Relaxed point defects in Zr5N6 (C2/m)

Each is one defect in a periodic cell, named by the atoms that it adds and removes. Nearby atoms may have rearranged, and its site needn't be the most stable one. Unless it was free, the lattice is the bulk crystal's, which may come from another functional.

One interstitial He atom (HeN30Zr25), relaxed in r2SCAN with the lattice free:
56
Lattice="7.4468 0 -5.2593 0.8996 4.8331 -10.5029 1.7991 19.3323 -21.0057" pbc="T T T"
Zr 9.218 22.55 -34.147
N 7.411 22.474 -32.781
Zr 8.296 20.882 -31.531
Zr 5.498 22.618 -31.524
N 9.333 19.332 -30.258
N 6.37 21.038 -30.274
N 3.58 22.473 -30.259
He 7.369 19.332 -28.897
Zr 4.567 20.954 -28.895
N 8.368 17.627 -27.521
N 5.405 19.332 -27.537
N 2.762 21.026 -27.525
Zr 9.24 16.046 -26.271
Zr 6.443 17.782 -26.264
Zr 3.646 19.332 -26.267
N 7.328 16.19 -25.013
N 4.53 17.639 -25.011
Zr 5.52 16.115 -23.648
Zr 2.725 17.71 -23.641
N 6.368 14.499 -22.293
N 3.712 16.191 -22.276
N 3.56 19.332 -22.299
Zr 7.396 12.949 -21.028
Zr 4.589 14.499 -21.027
N 8.276 11.361 -19.765
N 5.47 12.794 -19.771
N 2.833 14.499 -19.734
Zr 6.47 11.275 -18.394
Zr 3.667 12.878 -18.392
N 7.315 9.666 -17.048
N 4.663 11.361 -17.024
N 1.862 12.805 -17.022
Zr 8.341 8.119 -15.768
Zr 5.547 9.666 -15.763
Zr 2.747 11.209 -15.765
N 6.572 4.833 -14.496
N 6.428 7.975 -14.51
N 3.771 9.666 -14.487
Zr 7.419 6.449 -13.142
Zr 4.621 8.051 -13.145
N 5.612 6.524 -11.776
N 2.812 7.974 -11.774
Zr 0.903 4.833 -10.503
Zr 6.493 4.833 -10.523
Zr 3.699 6.38 -10.518
N 7.376 3.138 -9.262
N 1.781 6.525 -9.253
N 4.725 4.833 -9.239
Zr 5.57 3.224 -7.891
N 6.569 1.705 -6.515
N 3.764 3.138 -6.521
N 0.821 4.833 -6.539
Zr 4.644 1.55 -5.259
Zr 1.847 3.29 -5.262
N 2.731 1.694 -4.005
Zr 0.926 1.622 -2.635

O in place of one N atom (N35OZr30), relaxed in r2SCAN:
66
Lattice="0 9.662 0 -8.3852 -4.831 0.0038 -3.6864 0 10.4985" pbc="T T T"
Zr -8.385 1.537 0.012
Zr -2.805 1.544 0.005
Zr -5.587 3.28 0.003
Zr -2.784 4.823 0.018
O -7.512 -3.129 1.249
N -4.732 -1.704 1.254
N -7.358 -0.011 1.285
N -1.752 0.013 1.284
N -4.708 1.689 1.257
N -1.897 3.135 1.261
N -7.502 3.164 1.255
N -4.58 4.834 1.278
N -1.913 6.521 1.265
Zr -6.515 1.619 2.619
Zr -3.726 3.229 2.627
Zr -3.714 6.446 2.631
Zr -0.925 8.041 2.624
Zr -6.487 -1.566 2.66
Zr -0.98 1.614 2.661
N -8.312 -1.703 3.976
N -5.662 -0.01 3.959
N -8.316 1.695 3.993
N -2.713 1.685 3.982
N -5.521 3.148 3.999
N -8.464 4.842 3.97
N -2.875 4.833 3.968
N -5.527 6.526 3.992
N -2.726 7.976 3.994
Zr -4.639 1.542 5.243
Zr -7.425 3.287 5.248
Zr -1.843 6.375 5.247
Zr -4.641 -1.547 5.259
Zr -7.43 0.016 5.26
Zr -1.848 3.293 5.261
Zr -10.225 4.817 5.263
Zr -4.637 4.835 5.257
Zr -7.431 6.384 5.258
N -9.347 -3.137 6.511
N -6.554 -1.684 6.505
N -9.203 -0.002 6.53
N -3.605 0.001 6.539
N -6.549 1.688 6.503
N -9.344 3.145 6.512
N -3.75 3.139 6.507
N -6.411 4.827 6.526
N -3.751 6.518 6.508
Zr -8.347 -1.601 7.864
Zr -8.352 1.615 7.873
Zr -2.766 1.617 7.874
Zr -5.563 3.218 7.875
Zr -5.555 6.436 7.894
Zr -2.762 8.027 7.859
N -7.506 -0.002 9.224
N -10.156 1.687 9.243
N -7.356 3.139 9.248
N -10.307 4.842 9.24
N -4.696 4.818 9.217
N -7.381 6.509 9.249
N -4.576 7.994 9.247
N -10.168 -1.703 9.258
N -4.554 1.689 9.257
Zr -9.2 6.366 10.446
Zr -6.485 -1.548 10.497
Zr -9.281 0.002 10.495
Zr -3.708 3.313 10.489
Zr -3.717 9.59 10.45

One interstitial H atom (HN24Zr20), relaxed in r2SCAN with the lattice free:
45
Lattice="-4.6567 4.8298 5.2429 -9.3036 -0.0106 10.5042 1.8853 9.6483 10.4682" pbc="T T T"
Zr -0.924 1.627 2.607
N -2.735 1.691 3.967
N 0.066 3.147 3.961
Zr -1.831 3.274 5.23
Zr -4.597 4.766 5.32
N -3.743 3.155 6.498
N -0.833 4.836 6.501
Zr 0.021 6.445 7.841
Zr -5.571 3.204 7.881
N -7.401 3.149 9.225
N -4.727 4.834 9.202
N -1.792 6.515 9.209
N 1.013 7.995 9.217
Zr -6.51 4.83 10.468
Zr -3.697 6.386 10.467
Zr -0.904 8.121 10.45
N -8.299 4.806 11.74
N -5.611 6.514 11.739
N -2.818 7.969 11.728
N 0.122 9.666 11.729
Zr -7.443 6.439 13.093
Zr -4.666 8.118 13.051
N -3.788 9.648 14.428
N -12.191 4.836 14.454
N -9.247 6.51 14.467
N -6.439 7.959 14.468
Zr -8.371 4.829 15.689
Zr -11.143 6.366 15.723
Zr -8.379 8.124 15.733
Zr -5.567 9.647 15.706
Zr -2.771 11.181 15.7
N -13.086 6.51 16.974
N -10.273 7.981 16.977
N -7.335 9.664 16.999
N -4.673 11.337 16.961
Zr -12.08 8.038 18.335
Zr -6.406 11.272 18.296
H -8.755 10.525 19.045
N -8.35 11.26 19.644
N -11.217 9.649 19.697
Zr -7.404 12.934 20.933
Zr -10.301 11.196 21.032
N -12.131 11.348 22.223
N -9.328 12.783 22.205
Zr -11.14 12.879 23.607

One interstitial O atom (N36OZr30), relaxed in r2SCAN with the lattice free:
67
Lattice="0 9.707 0 6.5867 -4.8535 5.2694 3.7054 0 -10.5387" pbc="T T T"
N 4.568 1.714 -9.32
N 4.776 4.852 -9.326
N 4.568 7.991 -9.32
Zr 5.567 3.215 -7.916
Zr 5.567 6.49 -7.916
N 6.136 4.852 -6.697
N 6.601 -1.726 -6.546
N 3.651 -0.001 -6.535
N 6.601 1.724 -6.546
N 3.766 3.111 -6.542
N 3.766 6.594 -6.542
O 8.396 4.852 -6.227
Zr 4.658 -1.558 -5.272
Zr 7.478 -0.001 -5.287
Zr 4.658 1.556 -5.272
Zr 1.863 3.311 -5.285
Zr 7.459 3.314 -5.302
Zr 4.672 4.852 -5.25
Zr 1.863 6.394 -5.285
Zr 7.459 6.391 -5.302
N 8.358 -1.711 -4.058
N 8.358 1.709 -4.058
N 5.696 -0.001 -4.025
N 2.761 1.705 -4.027
N 5.565 3.153 -4.031
N 2.873 4.852 -4.013
N 5.565 6.552 -4.031
N 2.761 8 -4.027
N 8.564 4.852 -3.784
Zr 0.951 1.648 -2.675
Zr 3.758 3.235 -2.653
Zr 3.758 6.47 -2.653
Zr 0.951 8.057 -2.675
Zr 9.345 -3.241 -2.648
Zr 6.567 -1.625 -2.647
Zr 6.567 1.623 -2.647
Zr 9.345 3.239 -2.648
N 7.554 -3.154 -1.266
N 4.738 -1.696 -1.28
N 1.749 -0.001 -1.252
N 7.42 -0.001 -1.326
N 4.738 1.694 -1.28
N 1.987 3.17 -1.279
N 7.554 3.152 -1.266
N 4.609 4.852 -1.273
N 1.987 6.535 -1.279
Zr 5.631 -0.001 -0.052
Zr 5.668 3.297 -0.054
Zr 5.668 6.408 -0.054
Zr 2.831 -1.559 -0.045
Zr 2.831 1.557 -0.045
Zr 2.833 4.852 -0.024
Zr 8.444 4.852 -0.02
N 6.52 -1.701 1.215
N 3.862 -0.001 1.233
N 6.52 1.699 1.215
N 3.685 3.116 1.257
N 6.704 4.852 1.288
N 3.685 6.589 1.257
Zr 4.734 -1.618 2.589
Zr 4.734 1.616 2.589
N 5.867 -2.903 3.885
N 5.867 2.901 3.885
N 5.508 -0.001 3.972
Zr 6.513 4.852 5.208
Zr 6.584 -1.554 5.262
Zr 6.584 1.552 5.262

One interstitial Cl atom (ClN36Zr30), relaxed in r2SCAN with the lattice free:
67
Lattice="0.0525 -9.6967 0.0014 -6.5637 -4.8121 -5.2631 3.7461 -0.0185 -10.5759" pbc="T T T"
N -1.722 -9.719 -14.693
N -1.999 -6.553 -14.651
N -1.894 -12.822 -14.578
Zr -0.943 -7.964 -13.268
Zr -3.614 -12.819 -13.202
Zr -0.761 -11.346 -13.177
N -0.524 -9.526 -12.123
N 0.007 -3.313 -11.911
N -2.683 -11.43 -11.779
N -2.791 -7.92 -11.814
N 0.084 -6.594 -11.829
N -2.865 -4.837 -11.74
Cl 1.376 -10.611 -11.153
Zr -1.887 -9.746 -10.634
Zr 0.988 -8.232 -10.633
Zr -1.819 -6.415 -10.555
Zr 0.953 -4.831 -10.629
Zr 3.724 -3.397 -10.572
Zr -1.727 -3.267 -10.577
Zr 3.608 -0.153 -10.608
Zr -4.602 -4.809 -10.5
N -3.804 -12.843 -9.26
N -3.653 -9.697 -9.327
N -0.897 -8.128 -9.282
N -3.732 -6.559 -9.331
N 1.851 -6.648 -9.339
N -0.804 -4.869 -9.307
N -1.025 -11.333 -9.169
N 1.9 -3.294 -9.242
N 2.074 -9.612 -8.935
Zr -2.793 -8.093 -7.952
Zr 0.071 -3.304 -8
Zr 2.795 -1.717 -7.997
Zr -2.841 -11.387 -7.905
Zr 0.072 -9.756 -7.942
Zr -5.514 -6.479 -7.942
Zr 0.055 -6.436 -7.938
N -1.849 -9.723 -6.653
N 1.012 -8.101 -6.597
N -4.477 -8.029 -6.572
N -1.784 -6.577 -6.551
N 0.862 -4.885 -6.577
N 0.966 -1.647 -6.62
N -4.609 -11.425 -6.528
N -4.829 -4.863 -6.504
N -1.859 -3.165 -6.526
Zr 1.884 -3.321 -5.363
Zr -6.494 -11.26 -5.283
Zr -3.675 -9.676 -5.312
Zr -3.711 -6.394 -5.342
Zr 1.845 -6.448 -5.278
Zr -0.923 -4.848 -5.288
Zr -3.762 -3.332 -5.286
Zr -0.896 -11.294 -5.239
Zr -0.921 -8.154 -5.232
N -0.011 -3.204 -4.116
N -2.806 -11.441 -3.98
N 0.176 -9.735 -4.015
N -2.839 -7.979 -4.032
N -0.018 -6.555 -4.035
N -2.672 -4.872 -4.006
Zr -1.845 -6.5 -2.669
Zr 0.934 -8.148 -2.605
Zr -1.866 -3.246 -2.626
N -0.498 -2.043 -1.485
N -0.843 -7.999 -1.293
N -1.003 -4.914 -1.265

One interstitial Cu atom (CuN36Zr30), relaxed in r2SCAN with the lattice free:
67
Lattice="6.5371 4.8509 5.2682 6.5371 -4.8509 5.2683 3.6496 0 -10.5016" pbc="T T T"
Zr 5.468 -0.001 -7.929
N 6.473 -1.614 -6.579
N 3.666 -0.001 -6.614
N 6.473 1.611 -6.579
Zr 4.558 -1.578 -5.21
Zr 7.458 -0.001 -5.174
Zr 4.558 1.575 -5.21
N 8.278 -1.688 -4.004
N 5.631 -0.001 -3.98
N 11.221 -0.001 -3.957
N 8.278 1.685 -4.004
N 11.157 -3.125 -3.849
N 11.157 3.122 -3.849
Zr 9.224 -3.265 -2.693
Zr 9.224 3.263 -2.693
Zr 6.469 -1.643 -2.617
Zr 12.088 -1.559 -2.59
Zr 6.469 1.641 -2.617
Zr 12.088 1.557 -2.59
N 7.466 -3.135 -1.274
N 4.656 -1.699 -1.284
N 1.728 -0.001 -1.294
N 7.321 -0.001 -1.27
N 4.656 1.697 -1.284
N 7.466 3.132 -1.274
N 10.277 -1.701 -1.216
N 12.911 -0.001 -1.246
N 10.277 1.698 -1.216
Zr 2.736 -1.545 -0.074
Zr 5.492 -0.001 -0.056
Zr 2.736 1.542 -0.074
Zr 8.338 -1.542 -0.002
Zr 13.977 -1.537 -0.005
Zr 8.338 1.539 -0.002
Zr 13.977 1.534 -0.005
Zr 11.16 -0.001 0.065
N 6.438 -1.702 1.227
N 6.438 1.7 1.227
N 9.225 -3.138 1.263
N 12.046 -1.701 1.258
N 3.721 -0.001 1.326
N 9.358 -0.001 1.255
N 14.954 -0.001 1.261
N 12.046 1.698 1.258
N 9.225 3.135 1.263
Zr 7.449 -3.28 2.625
Zr 4.716 -1.632 2.591
Zr 4.716 1.63 2.591
Zr 7.449 3.278 2.625
Zr 10.215 -1.636 2.652
Zr 10.215 1.633 2.652
N 5.612 -3.022 3.928
N 5.612 3.019 3.928
N 8.414 -1.675 4.001
N 5.508 -0.001 3.993
N 11.079 -0.001 3.977
N 8.414 1.673 4.001
Zr 9.313 -0.001 5.232
Zr 14.915 -0.001 5.218
Zr 6.573 -1.607 5.286
Zr 12.118 -1.54 5.255
Zr 12.118 1.537 5.255
Zr 6.573 1.604 5.286
N 10.207 -1.713 6.511
N 13.122 -0.001 6.53
N 10.207 1.71 6.511
Cu 12.614 -0.001 9.81

One interstitial C atom (CN36Zr30), relaxed in r2SCAN with the lattice free:
67
Lattice="-0.0025 9.6516 0.0066 6.5849 -4.824 5.2043 3.8275 -0.0081 -10.5692" pbc="T T T"
Zr 3.831 3.27 -10.532
N 4.744 1.671 -9.278
N 4.908 4.809 -9.279
N 4.752 7.951 -9.299
Zr 2.897 8.036 -7.954
Zr 2.878 1.606 -7.88
Zr 5.688 3.192 -7.917
Zr 5.71 6.438 -7.941
C 7.108 1.578 -7.081
N 6.724 -1.688 -6.592
N 3.666 -0.024 -6.558
N 6.541 4.787 -6.551
N 3.898 6.508 -6.568
N 3.777 3.142 -6.505
N 6.132 1.606 -6.269
Zr 7.704 3.239 -5.487
Zr 7.56 0.026 -5.414
Zr 4.741 -1.562 -5.309
Zr 1.915 3.292 -5.283
Zr 4.754 4.781 -5.282
Zr 7.599 6.344 -5.326
Zr 1.958 6.374 -5.314
Zr 4.534 1.502 -5.056
N 8.476 -1.709 -4.088
N 8.443 1.705 -4.118
N 8.651 4.81 -4.105
N 5.795 -0.041 -3.999
N 2.686 1.719 -3.958
N 2.975 4.838 -4.012
N 5.651 6.511 -4.048
N 2.832 7.967 -4.043
N 5.536 3.13 -3.941
Zr 6.643 -1.614 -2.724
Zr 6.643 1.651 -2.725
Zr 3.816 6.441 -2.666
Zr 0.956 1.616 -2.612
Zr 3.754 3.256 -2.602
Zr 1.05 8.074 -2.649
N 7.457 0.001 -1.359
N 7.645 3.142 -1.372
N 7.619 -3.139 -1.337
N 4.823 -1.698 -1.326
N 1.84 0.016 -1.266
N 4.818 1.697 -1.315
N 4.624 4.848 -1.298
N 1.997 6.529 -1.258
N 1.975 3.104 -1.228
Zr 5.691 0.009 -0.104
Zr 5.681 3.291 -0.069
Zr 8.451 4.795 -0.115
Zr 5.691 6.378 -0.053
Zr 2.868 -1.547 -0.01
Zr 0.041 -0.024 0.013
Zr 2.891 4.813 0.04
Zr 0.084 6.344 -0.01
Zr 2.847 1.557 0.071
N 6.7 1.704 1.094
N 3.833 3.19 1.125
N 6.548 -1.696 1.212
N 3.972 -0.046 1.151
N 6.736 4.827 1.231
N 3.744 6.517 1.253
Zr 5.025 1.595 2.536
Zr 4.751 -1.633 2.595
N 5.85 3.167 3.94
N 5.708 -3.133 3.964
N 5.669 -0.048 3.952
